Relaxed structures from a DFT study of these cases:
- bis(cyclopentadienyl)dihydridomolybdenum adsorbed on a full inhibitor layer of bis(dimethylamino)dimethylsilane (bound by SiMe2(NMe2)2 → SiC4H12N* + C2H6N*; 1.1 per nm²) on bare TiN(100)
- the reaction MoCp2H2 → MoH2(C5H5)* + C5H5* (MoCp2H2 = bis(cyclopentadienyl)dihydridomolybdenum) at a full inhibitor layer of bis(dimethylamino)dimethylsilane (bound by SiMe2(NMe2)2 → SiC4H12N* + C2H6N*; 1.1 per nm²) on bare TiN(100)
- the reaction [C2H6N]* + MoCp2H2 → H* + [C2H6N]MoH(C5H5)2 (MoCp2H2 = bis(cyclopentadienyl)dihydridomolybdenum) at a full inhibitor layer of bis(dimethylamino)dimethylsilane (bound by SiMe2(NMe2)2 → SiC4H12N* + C2H6N*; 1.1 per nm²) on bare TiN(100)
- bis(cyclopentadienyl)dihydridomolybdenum adsorbed on a full inhibitor layer of bis(dimethylamino)dimethylsilane (bound by SiMe2(NMe2)2 → SiC4H12N* + C2H6N*; 1.1 per nm²), less one molecule per cell, on bare TiN(100)
- the reaction MoCp2H2 → MoH2(C5H5)* + C5H5* (MoCp2H2 = bis(cyclopentadienyl)dihydridomolybdenum) at a full inhibitor layer of bis(dimethylamino)dimethylsilane (bound by SiMe2(NMe2)2 → SiC4H12N* + C2H6N*; 1.1 per nm²), less one molecule per cell, on bare TiN(100)

They can include metastable forms and reference structures, such as a clean host or a free molecule. Learned potentials proposed many of the starting structures, and made any amorphous part.

A slab (C6H18N82SiTi80), relaxed in r2SCAN+rVV10 with the first 80 atoms held:
187
Lattice="13.3585 0 0 0 13.3585 0 0 0 25" pbc="T T F"
N 0 0 6
N 6.679 0 6
Ti 4.676 0.668 6
Ti 11.355 0.668 6
N 2.672 1.336 6
N 9.351 1.336 6
Ti 0.668 2.004 6
Ti 7.347 2.004 6
N 5.343 2.672 6
N 12.023 2.672 6
Ti 3.34 3.34 6
Ti 10.019 3.34 6
N 1.336 4.008 6
N 8.015 4.008 6
Ti 6.011 4.676 6
Ti 12.691 4.676 6
N 4.008 5.343 6
N 10.687 5.343 6
Ti 2.004 6.011 6
Ti 8.683 6.011 6
N 0 6.679 6
N 6.679 6.679 6
Ti 4.676 7.347 6
Ti 11.355 7.347 6
N 2.672 8.015 6
N 9.351 8.015 6
Ti 0.668 8.683 6
Ti 7.347 8.683 6
N 5.343 9.351 6
N 12.023 9.351 6
Ti 3.34 10.019 6
Ti 10.019 10.019 6
N 1.336 10.687 6
N 8.015 10.687 6
Ti 6.011 11.355 6
Ti 12.691 11.355 6
N 4.008 12.023 6
N 10.687 12.023 6
Ti 2.004 12.691 6
Ti 8.683 12.691 6
Ti 0 0 8.112
Ti 6.679 0 8.112
N 4.676 0.668 8.112
N 11.355 0.668 8.112
Ti 2.672 1.336 8.112
Ti 9.351 1.336 8.112
N 0.668 2.004 8.112
N 7.347 2.004 8.112
Ti 5.343 2.672 8.112
Ti 12.023 2.672 8.112
N 3.34 3.34 8.112
N 10.019 3.34 8.112
Ti 1.336 4.008 8.112
Ti 8.015 4.008 8.112
N 6.011 4.676 8.112
N 12.691 4.676 8.112
Ti 4.008 5.343 8.112
Ti 10.687 5.343 8.112
N 2.004 6.011 8.112
N 8.683 6.011 8.112
Ti 0 6.679 8.112
Ti 6.679 6.679 8.112
N 4.676 7.347 8.112
N 11.355 7.347 8.112
Ti 2.672 8.015 8.112
Ti 9.351 8.015 8.112
N 0.668 8.683 8.112
N 7.347 8.683 8.112
Ti 5.343 9.351 8.112
Ti 12.023 9.351 8.112
N 3.34 10.019 8.112
N 10.019 10.019 8.112
Ti 1.336 10.687 8.112
Ti 8.015 10.687 8.112
N 6.011 11.355 8.112
N 12.691 11.355 8.112
Ti 4.008 12.023 8.112
Ti 10.687 12.023 8.112
N 2.004 12.691 8.112
N 8.683 12.691 8.112
Ti 4.691 0.663 10.221
Ti 11.357 0.666 10.212
N 2.677 1.331 10.24
N 9.355 1.338 10.235
Ti 0.669 2.003 10.222
Ti 7.34 1.99 10.234
N 5.343 2.669 10.239
N 12.022 2.673 10.238
Ti 3.341 3.328 10.224
Ti 10.02 3.343 10.213
N 1.334 4.009 10.237
N 8.016 4.01 10.236
Ti 6.007 4.671 10.227
Ti 12.688 4.68 10.217
N 10.687 5.346 10.237
N 4.007 5.35 10.238
Ti 2.005 6.011 10.218
Ti 8.688 6.02 10.216
N 0.003 6.68 10.239
N 6.679 6.68 10.238
Ti 11.359 7.347 10.221
Ti 4.682 7.373 10.208
N 2.67 8.015 10.237
N 9.343 8.019 10.24
Ti 0.664 8.686 10.219
Ti 7.312 8.696 10.221
N 12.023 9.352 10.237
Ti 3.373 10.012 10.23
Ti 10.022 10.014 10.217
N 1.341 10.683 10.239
N 8.016 10.686 10.239
Ti 6.002 11.352 10.241
Ti 12.688 11.355 10.212
N 4.008 12.024 10.24
N 10.682 12.023 10.239
Ti 2.01 12.69 10.231
Ti 8.664 12.698 10.235
N 6.677 13.353 10.244
N 13.357 13.356 10.238
N 5.344 9.353 10.262
Ti 2.58 1.367 12.23
Ti 9.375 1.357 12.226
Ti 12.033 2.673 12.231
Ti 5.36 2.768 12.235
Ti 1.334 4.023 12.228
Ti 8.032 4.013 12.224
Ti 3.987 5.349 12.224
Ti 10.685 5.343 12.23
Ti 0.002 6.679 12.232
Ti 6.678 6.665 12.228
Ti 2.671 8.02 12.23
Ti 9.356 8.012 12.226
Ti 12.022 9.354 12.231
Ti 1.31 10.687 12.224
Ti 8.018 10.67 12.227
Ti 3.971 11.932 12.241
Ti 10.678 12.025 12.23
Ti 13.346 13.345 12.229
N 4.667 7.323 12.328
Ti 6.809 13.344 12.315
N 11.359 0.671 12.385
N 0.662 2.006 12.4
N 7.353 2.017 12.371
N 3.334 3.343 12.386
N 10.026 3.345 12.389
N 6.011 4.683 12.403
N 12.689 4.682 12.387
N 2 6.017 12.388
N 8.689 6.014 12.387
N 11.355 7.347 12.386
N 0.661 8.684 12.388
N 7.355 8.675 12.364
N 3.329 10.016 12.372
N 10.02 10.012 12.389
N 6.014 11.357 12.351
N 12.685 11.353 12.387
N 1.996 12.691 12.387
N 8.71 12.687 12.401
Ti 5.358 9.325 12.537
N 4.657 0.678 12.689
Si 4.904 0.522 14.397
N 5.272 9.144 14.528
N 6.617 0.052 14.649
H 3.177 9.089 14.68
H 3.967 11.536 14.733
H 7.349 2.03 14.867
H 5.144 2.996 14.915
H 7.341 9.129 14.911
H 6.223 11.332 14.852
H 7.923 11.815 15.044
H 8.553 0.751 15.074
H 3.988 7.563 15.128
H 2.785 12.801 15.12
C 4.067 8.669 15.162
C 3.844 12.539 15.167
C 7.512 1.035 15.273
C 4.596 2.131 15.309
H 3.536 2.392 15.268
H 6.519 7.62 15.331
C 6.41 8.724 15.312
C 6.884 12.097 15.255
H 4.024 8.954 16.225
H 4.124 12.426 16.22
H 6.765 12.134 16.346
H 7.375 1.058 16.362
H 4.882 2.029 16.361
H 6.318 9.044 16.362

A slab (C6H18N82SiTi80), relaxed in r2SCAN+rVV10 with the first 80 atoms held:
187
Lattice="13.3585 0 0 0 13.3585 0 0 0 25" pbc="T T F"
N 0 0 6
N 6.679 0 6
Ti 4.676 0.668 6
Ti 11.355 0.668 6
N 2.672 1.336 6
N 9.351 1.336 6
Ti 0.668 2.004 6
Ti 7.347 2.004 6
N 5.343 2.672 6
N 12.023 2.672 6
Ti 3.34 3.34 6
Ti 10.019 3.34 6
N 1.336 4.008 6
N 8.015 4.008 6
Ti 6.011 4.676 6
Ti 12.691 4.676 6
N 4.008 5.343 6
N 10.687 5.343 6
Ti 2.004 6.011 6
Ti 8.683 6.011 6
N 0 6.679 6
N 6.679 6.679 6
Ti 4.676 7.347 6
Ti 11.355 7.347 6
N 2.672 8.015 6
N 9.351 8.015 6
Ti 0.668 8.683 6
Ti 7.347 8.683 6
N 5.343 9.351 6
N 12.023 9.351 6
Ti 3.34 10.019 6
Ti 10.019 10.019 6
N 1.336 10.687 6
N 8.015 10.687 6
Ti 6.011 11.355 6
Ti 12.691 11.355 6
N 4.008 12.023 6
N 10.687 12.023 6
Ti 2.004 12.691 6
Ti 8.683 12.691 6
Ti 0 0 8.112
Ti 6.679 0 8.112
N 4.676 0.668 8.112
N 11.355 0.668 8.112
Ti 2.672 1.336 8.112
Ti 9.351 1.336 8.112
N 0.668 2.004 8.112
N 7.347 2.004 8.112
Ti 5.343 2.672 8.112
Ti 12.023 2.672 8.112
N 3.34 3.34 8.112
N 10.019 3.34 8.112
Ti 1.336 4.008 8.112
Ti 8.015 4.008 8.112
N 6.011 4.676 8.112
N 12.691 4.676 8.112
Ti 4.008 5.343 8.112
Ti 10.687 5.343 8.112
N 2.004 6.011 8.112
N 8.683 6.011 8.112
Ti 0 6.679 8.112
Ti 6.679 6.679 8.112
N 4.676 7.347 8.112
N 11.355 7.347 8.112
Ti 2.672 8.015 8.112
Ti 9.351 8.015 8.112
N 0.668 8.683 8.112
N 7.347 8.683 8.112
Ti 5.343 9.351 8.112
Ti 12.023 9.351 8.112
N 3.34 10.019 8.112
N 10.019 10.019 8.112
Ti 1.336 10.687 8.112
Ti 8.015 10.687 8.112
N 6.011 11.355 8.112
N 12.691 11.355 8.112
Ti 4.008 12.023 8.112
Ti 10.687 12.023 8.112
N 2.004 12.691 8.112
N 8.683 12.691 8.112
Ti 4.692 0.662 10.226
Ti 11.356 0.667 10.211
N 2.678 1.33 10.241
N 9.355 1.339 10.235
Ti 0.671 2.003 10.222
Ti 7.34 1.991 10.234
N 5.344 2.669 10.238
N 12.022 2.673 10.237
Ti 3.341 3.328 10.223
Ti 10.02 3.344 10.213
N 1.334 4.008 10.237
N 8.016 4.011 10.236
Ti 6.007 4.672 10.227
Ti 12.688 4.68 10.217
N 10.687 5.346 10.237
N 4.007 5.35 10.238
Ti 2.004 6.011 10.217
Ti 8.688 6.02 10.216
N 0.003 6.68 10.239
N 6.679 6.68 10.238
Ti 11.359 7.347 10.221
Ti 4.682 7.372 10.208
N 2.669 8.015 10.237
N 9.343 8.02 10.24
Ti 0.664 8.685 10.219
Ti 7.311 8.696 10.221
N 12.023 9.352 10.237
Ti 3.373 10.012 10.231
Ti 10.022 10.014 10.217
N 1.34 10.684 10.238
N 8.016 10.686 10.239
Ti 6.002 11.352 10.241
Ti 12.688 11.355 10.21
N 4.009 12.023 10.239
N 10.682 12.022 10.239
Ti 2.011 12.689 10.23
Ti 8.664 12.699 10.235
N 6.679 13.353 10.243
N 13.357 13.356 10.237
N 5.343 9.353 10.262
Ti 2.581 1.367 12.23
Ti 9.375 1.357 12.225
Ti 12.032 2.673 12.231
Ti 5.36 2.767 12.234
Ti 1.334 4.022 12.227
Ti 8.032 4.013 12.224
Ti 3.986 5.349 12.224
Ti 10.686 5.344 12.229
Ti 0.003 6.679 12.232
Ti 6.678 6.665 12.228
Ti 2.671 8.021 12.229
Ti 9.355 8.013 12.226
Ti 12.022 9.354 12.23
Ti 1.309 10.688 12.223
Ti 8.017 10.67 12.226
Ti 3.972 11.931 12.24
Ti 10.679 12.024 12.229
Ti 13.346 13.346 12.228
N 4.667 7.323 12.328
Ti 6.808 13.345 12.315
N 11.359 0.671 12.384
N 0.662 2.007 12.4
N 7.353 2.017 12.371
N 3.334 3.343 12.386
N 10.026 3.345 12.389
N 6.011 4.683 12.402
N 12.689 4.682 12.387
N 2 6.017 12.388
N 8.689 6.015 12.386
N 11.354 7.348 12.386
N 0.662 8.684 12.387
N 7.355 8.676 12.363
N 3.329 10.015 12.371
N 10.02 10.012 12.388
N 6.014 11.357 12.351
N 12.685 11.353 12.386
N 1.996 12.691 12.386
N 8.71 12.687 12.4
Ti 5.358 9.326 12.538
N 4.657 0.679 12.685
Si 4.9 0.518 14.394
N 5.276 9.15 14.528
N 6.614 0.054 14.648
H 3.181 9.107 14.685
H 3.966 11.527 14.72
H 7.334 2.036 14.868
H 5.129 2.989 14.92
H 7.346 9.129 14.906
H 6.227 11.333 14.852
H 7.925 11.822 15.049
H 8.547 0.765 15.071
H 3.984 7.582 15.148
H 2.783 12.79 15.117
C 4.069 8.688 15.169
C 3.843 12.529 15.158
C 7.504 1.041 15.272
C 4.581 2.122 15.309
H 3.519 2.381 15.26
C 6.414 8.736 15.316
C 6.884 12.1 15.256
H 6.516 7.632 15.353
H 4.03 8.985 16.23
H 4.128 12.412 16.209
H 6.763 12.138 16.347
H 7.37 1.062 16.362
H 4.858 2.018 16.362
H 6.326 9.073 16.361

A slab (C16H30MoN82SiTi80), relaxed in r2SCAN+rVV10 with the first 80 atoms held:
210
Lattice="13.3585 0 0 0 13.3585 0 0 0 25" pbc="T T F"
N 0 0 6
N 6.679 0 6
Ti 4.676 0.668 6
Ti 11.355 0.668 6
N 2.672 1.336 6
N 9.351 1.336 6
Ti 0.668 2.004 6
Ti 7.347 2.004 6
N 5.343 2.672 6
N 12.023 2.672 6
Ti 3.34 3.34 6
Ti 10.019 3.34 6
N 1.336 4.008 6
N 8.015 4.008 6
Ti 6.011 4.676 6
Ti 12.691 4.676 6
N 4.008 5.343 6
N 10.687 5.343 6
Ti 2.004 6.011 6
Ti 8.683 6.011 6
N 0 6.679 6
N 6.679 6.679 6
Ti 4.676 7.347 6
Ti 11.355 7.347 6
N 2.672 8.015 6
N 9.351 8.015 6
Ti 0.668 8.683 6
Ti 7.347 8.683 6
N 5.343 9.351 6
N 12.023 9.351 6
Ti 3.34 10.019 6
Ti 10.019 10.019 6
N 1.336 10.687 6
N 8.015 10.687 6
Ti 6.011 11.355 6
Ti 12.691 11.355 6
N 4.008 12.023 6
N 10.687 12.023 6
Ti 2.004 12.691 6
Ti 8.683 12.691 6
Ti 0 0 8.112
Ti 6.679 0 8.112
N 4.676 0.668 8.112
N 11.355 0.668 8.112
Ti 2.672 1.336 8.112
Ti 9.351 1.336 8.112
N 0.668 2.004 8.112
N 7.347 2.004 8.112
Ti 5.343 2.672 8.112
Ti 12.023 2.672 8.112
N 3.34 3.34 8.112
N 10.019 3.34 8.112
Ti 1.336 4.008 8.112
Ti 8.015 4.008 8.112
N 6.011 4.676 8.112
N 12.691 4.676 8.112
Ti 4.008 5.343 8.112
Ti 10.687 5.343 8.112
N 2.004 6.011 8.112
N 8.683 6.011 8.112
Ti 0 6.679 8.112
Ti 6.679 6.679 8.112
N 4.676 7.347 8.112
N 11.355 7.347 8.112
Ti 2.672 8.015 8.112
Ti 9.351 8.015 8.112
N 0.668 8.683 8.112
N 7.347 8.683 8.112
Ti 5.343 9.351 8.112
Ti 12.023 9.351 8.112
N 3.34 10.019 8.112
N 10.019 10.019 8.112
Ti 1.336 10.687 8.112
Ti 8.015 10.687 8.112
N 6.011 11.355 8.112
N 12.691 11.355 8.112
Ti 4.008 12.023 8.112
Ti 10.687 12.023 8.112
N 2.004 12.691 8.112
N 8.683 12.691 8.112
Ti 11.366 0.65 10.206
Ti 4.695 0.664 10.237
N 2.678 1.332 10.239
N 9.357 1.34 10.232
Ti 0.67 2.001 10.217
Ti 7.333 1.992 10.225
N 5.345 2.67 10.233
N 12.021 2.676 10.235
Ti 3.349 3.335 10.219
Ti 10.021 3.353 10.212
N 1.331 4.01 10.237
N 8.016 4.011 10.235
Ti 6.006 4.672 10.227
Ti 12.678 4.691 10.213
N 10.684 5.346 10.245
N 4.005 5.355 10.236
Ti 1.999 6.012 10.224
Ti 8.696 6.019 10.218
N 0.004 6.683 10.249
N 6.681 6.679 10.237
Ti 11.356 7.341 10.192
Ti 4.682 7.374 10.207
N 2.666 8.014 10.243
Ti 0.655 8.699 10.239
Ti 7.318 8.691 10.226
Ti 3.36 10.014 10.232
Ti 10.035 10.012 10.232
N 8.018 10.681 10.241
Ti 6.005 11.347 10.235
N 4.007 12.024 10.239
Ti 1.993 12.681 10.231
Ti 8.672 12.692 10.235
N 6.68 13.35 10.236
N 9.343 8.018 10.251
N 5.344 9.352 10.258
N 12.022 9.35 10.261
N 1.333 10.685 10.265
Ti 12.689 11.351 10.294
N 10.69 12.018 10.256
N 0 13.355 10.264
Ti 2.602 1.377 12.222
Ti 9.364 1.367 12.215
Ti 12.02 2.689 12.22
Ti 5.363 2.765 12.23
Ti 1.339 4.029 12.224
Ti 8.036 4.012 12.22
Ti 3.987 5.348 12.223
Ti 6.678 6.667 12.225
N 11.35 7.334 12.214
Ti 2.666 8.007 12.238
Ti 8.011 10.656 12.229
Ti 3.992 11.937 12.235
N 11.337 0.721 12.311
N 12.697 4.666 12.344
Ti 10.69 5.365 12.307
N 8.667 5.999 12.346
Ti 13.342 6.669 12.282
N 4.668 7.32 12.327
Ti 9.366 7.991 12.286
N 0.667 8.658 12.341
Ti 11.999 9.275 12.335
N 9.998 9.992 12.325
Ti 1.35 10.675 12.336
N 12.684 11.35 12.337
N 6.017 11.355 12.346
Ti 10.638 12.039 12.324
N 2.045 12.722 12.327
Ti 6.812 13.343 12.305
Ti 0 0.035 12.368
N 0.669 2.017 12.408
N 7.352 2.02 12.362
N 3.339 3.347 12.387
N 10.022 3.348 12.391
N 6.01 4.683 12.399
N 2.001 6.014 12.397
N 7.353 8.669 12.369
N 3.335 10.014 12.38
N 8.706 12.688 12.41
Ti 5.347 9.325 12.543
N 4.675 0.681 12.671
H 0.814 10.632 14.214
H 10.984 11.542 14.169
Mo 12.736 11.7 14.332
Si 4.93 0.506 14.384
N 5.259 9.154 14.527
N 6.647 0.058 14.635
H 3.161 9.194 14.706
H 4.132 11.48 14.709
C 10.899 6.027 14.784
H 6.294 11.329 14.839
H 7.357 2.046 14.854
H 5.129 2.974 14.925
H 10.565 5 14.91
C 12.242 6.482 14.881
C 10.056 7.172 14.86
H 7.329 9.08 14.909
H 2.83 12.661 14.934
H 8.582 0.779 15.032
H 13.116 5.849 14.978
H 8.976 7.149 14.952
C 12.226 7.886 14.988
C 10.874 8.312 14.976
H 7.986 11.845 15.029
H 3.907 7.624 15.12
H 13.082 8.533 15.116
H 10.54 9.335 15.097
C 3.894 12.483 15.096
C 7.54 1.05 15.25
C 4.036 8.725 15.167
C 6.941 12.106 15.241
H 11.756 1.019 15.306
C 4.588 2.099 15.306
H 3.524 2.349 15.258
H 6.459 7.601 15.346
C 6.386 8.709 15.314
H 1.062 0.66 15.361
C 12.269 0.148 15.684
C 0.324 13.301 15.688
H 4.021 8.994 16.235
H 4.074 12.418 16.175
H 7.422 1.064 16.341
C 0.567 12.033 16.29
H 6.822 12.141 16.332
C 11.665 12.366 16.288
H 4.863 1.992 16.36
H 6.303 9.04 16.361
H 1.532 11.573 16.431
H 10.605 12.216 16.426
C 12.681 11.449 16.657
H 12.538 10.488 17.124

A slab (C16H30MoN82SiTi80), relaxed in r2SCAN+rVV10 with the first 80 atoms held:
210
Lattice="13.3585 0 0 0 13.3585 0 0 0 25" pbc="T T F"
N 0 0 6
N 6.679 0 6
Ti 4.676 0.668 6
Ti 11.355 0.668 6
N 2.672 1.336 6
N 9.351 1.336 6
Ti 0.668 2.004 6
Ti 7.347 2.004 6
N 5.343 2.672 6
N 12.023 2.672 6
Ti 3.34 3.34 6
Ti 10.019 3.34 6
N 1.336 4.008 6
N 8.015 4.008 6
Ti 6.011 4.676 6
Ti 12.691 4.676 6
N 4.008 5.343 6
N 10.687 5.343 6
Ti 2.004 6.011 6
Ti 8.683 6.011 6
N 0 6.679 6
N 6.679 6.679 6
Ti 4.676 7.347 6
Ti 11.355 7.347 6
N 2.672 8.015 6
N 9.351 8.015 6
Ti 0.668 8.683 6
Ti 7.347 8.683 6
N 5.343 9.351 6
N 12.023 9.351 6
Ti 3.34 10.019 6
Ti 10.019 10.019 6
N 1.336 10.687 6
N 8.015 10.687 6
Ti 6.011 11.355 6
Ti 12.691 11.355 6
N 4.008 12.023 6
N 10.687 12.023 6
Ti 2.004 12.691 6
Ti 8.683 12.691 6
Ti 0 0 8.112
Ti 6.679 0 8.112
N 4.676 0.668 8.112
N 11.355 0.668 8.112
Ti 2.672 1.336 8.112
Ti 9.351 1.336 8.112
N 0.668 2.004 8.112
N 7.347 2.004 8.112
Ti 5.343 2.672 8.112
Ti 12.023 2.672 8.112
N 3.34 3.34 8.112
N 10.019 3.34 8.112
Ti 1.336 4.008 8.112
Ti 8.015 4.008 8.112
N 6.011 4.676 8.112
N 12.691 4.676 8.112
Ti 4.008 5.343 8.112
Ti 10.687 5.343 8.112
N 2.004 6.011 8.112
N 8.683 6.011 8.112
Ti 0 6.679 8.112
Ti 6.679 6.679 8.112
N 4.676 7.347 8.112
N 11.355 7.347 8.112
Ti 2.672 8.015 8.112
Ti 9.351 8.015 8.112
N 0.668 8.683 8.112
N 7.347 8.683 8.112
Ti 5.343 9.351 8.112
Ti 12.023 9.351 8.112
N 3.34 10.019 8.112
N 10.019 10.019 8.112
Ti 1.336 10.687 8.112
Ti 8.015 10.687 8.112
N 6.011 11.355 8.112
N 12.691 11.355 8.112
Ti 4.008 12.023 8.112
Ti 10.687 12.023 8.112
N 2.004 12.691 8.112
N 8.683 12.691 8.112
Ti 4.698 0.665 10.249
Ti 11.363 0.652 10.205
N 2.679 1.333 10.237
N 9.355 1.343 10.232
Ti 0.671 2.006 10.211
Ti 7.332 1.991 10.227
N 5.345 2.671 10.233
N 12.02 2.677 10.235
Ti 3.348 3.336 10.217
Ti 10.021 3.358 10.215
N 1.329 4.012 10.235
N 8.014 4.011 10.234
Ti 6.005 4.671 10.229
Ti 12.673 4.696 10.216
N 10.684 5.347 10.245
N 4.005 5.354 10.236
Ti 1.998 6.012 10.226
Ti 8.702 6.019 10.216
N 6.681 6.679 10.237
Ti 11.354 7.337 10.202
Ti 4.68 7.373 10.206
N 2.664 8.014 10.241
Ti 0.65 8.695 10.236
Ti 7.316 8.692 10.227
Ti 3.368 10.012 10.225
Ti 10.036 10.006 10.229
N 8.019 10.68 10.242
Ti 6.006 11.347 10.236
N 4.009 12.024 10.235
Ti 1.996 12.682 10.225
Ti 8.663 12.695 10.228
N 6.68 13.349 10.24
N 0.001 6.683 10.252
N 9.342 8.018 10.256
N 5.345 9.351 10.258
N 12.023 9.354 10.273
N 1.337 10.683 10.259
Ti 12.688 11.365 10.276
N 10.686 12.017 10.27
N 0.001 13.355 10.265
Ti 2.598 1.377 12.22
Ti 9.362 1.362 12.214
Ti 12.022 2.688 12.22
Ti 5.363 2.765 12.233
Ti 1.338 4.029 12.222
Ti 8.032 4.013 12.218
Ti 3.986 5.348 12.224
Ti 6.671 6.668 12.223
Ti 2.666 8.005 12.236
Ti 8.009 10.66 12.231
Ti 3.99 11.944 12.231
Ti 0.001 0.028 12.348
N 11.336 0.72 12.309
N 12.697 4.664 12.335
Ti 10.686 5.353 12.34
N 8.662 5.997 12.329
Ti 13.339 6.674 12.285
N 4.666 7.32 12.326
N 11.354 7.354 12.265
Ti 9.364 7.986 12.286
N 0.674 8.661 12.34
N 9.989 9.998 12.339
Ti 1.369 10.675 12.326
N 6.015 11.354 12.347
N 12.696 11.362 12.27
Ti 10.656 12.027 12.341
N 2.048 12.722 12.315
Ti 6.794 13.346 12.311
N 0.667 2.013 12.404
N 7.349 2.018 12.368
N 3.336 3.348 12.385
N 10.019 3.342 12.379
N 6.009 4.684 12.4
N 1.999 6.014 12.397
N 7.349 8.668 12.369
Ti 11.994 9.312 12.371
N 3.333 10.016 12.373
N 8.705 12.687 12.408
Ti 5.349 9.326 12.549
N 4.666 0.681 12.665
H 12.24 9.875 14.192
H 0.927 10.816 14.213
Mo 12.663 11.573 14.283
Si 4.901 0.531 14.385
N 5.251 9.145 14.525
N 6.606 0.039 14.64
C 10.758 5.709 14.743
H 3.15 9.153 14.688
H 3.935 11.56 14.717
H 10.407 4.686 14.844
H 7.376 2.003 14.868
H 5.178 3.01 14.869
C 9.938 6.868 14.932
H 7.323 9.087 14.912
H 6.169 11.326 14.852
H 11.18 0.736 14.968
H 12.964 5.462 15.018
C 12.108 6.124 14.969
H 8.855 6.867 14.964
H 7.882 11.77 15.003
H 2.742 12.823 15.03
H 8.556 0.698 15.067
H 3.925 7.606 15.139
C 3.802 12.571 15.129
H 3.562 2.432 15.237
C 12.113 7.496 15.225
C 10.77 7.957 15.204
C 4.03 8.71 15.164
C 6.855 12.077 15.24
C 7.522 1.003 15.268
C 4.619 2.156 15.273
C 6.38 8.724 15.324
H 6.454 7.618 15.382
H 12.986 8.108 15.411
H 10.451 8.977 15.37
C 11.718 13.293 15.452
H 0.437 0.766 15.611
C 13.11 13.308 15.779
H 10.111 11.79 15.913
C 11.153 12.072 15.939
H 4.001 9.001 16.226
H 4.038 12.472 16.194
H 4.911 2.062 16.323
H 6.765 12.118 16.333
H 7.389 1.023 16.357
H 6.295 9.08 16.362
C 0.038 12.088 16.453
C 12.206 11.333 16.559
H 1.011 11.771 16.797
H 12.117 10.353 17.003
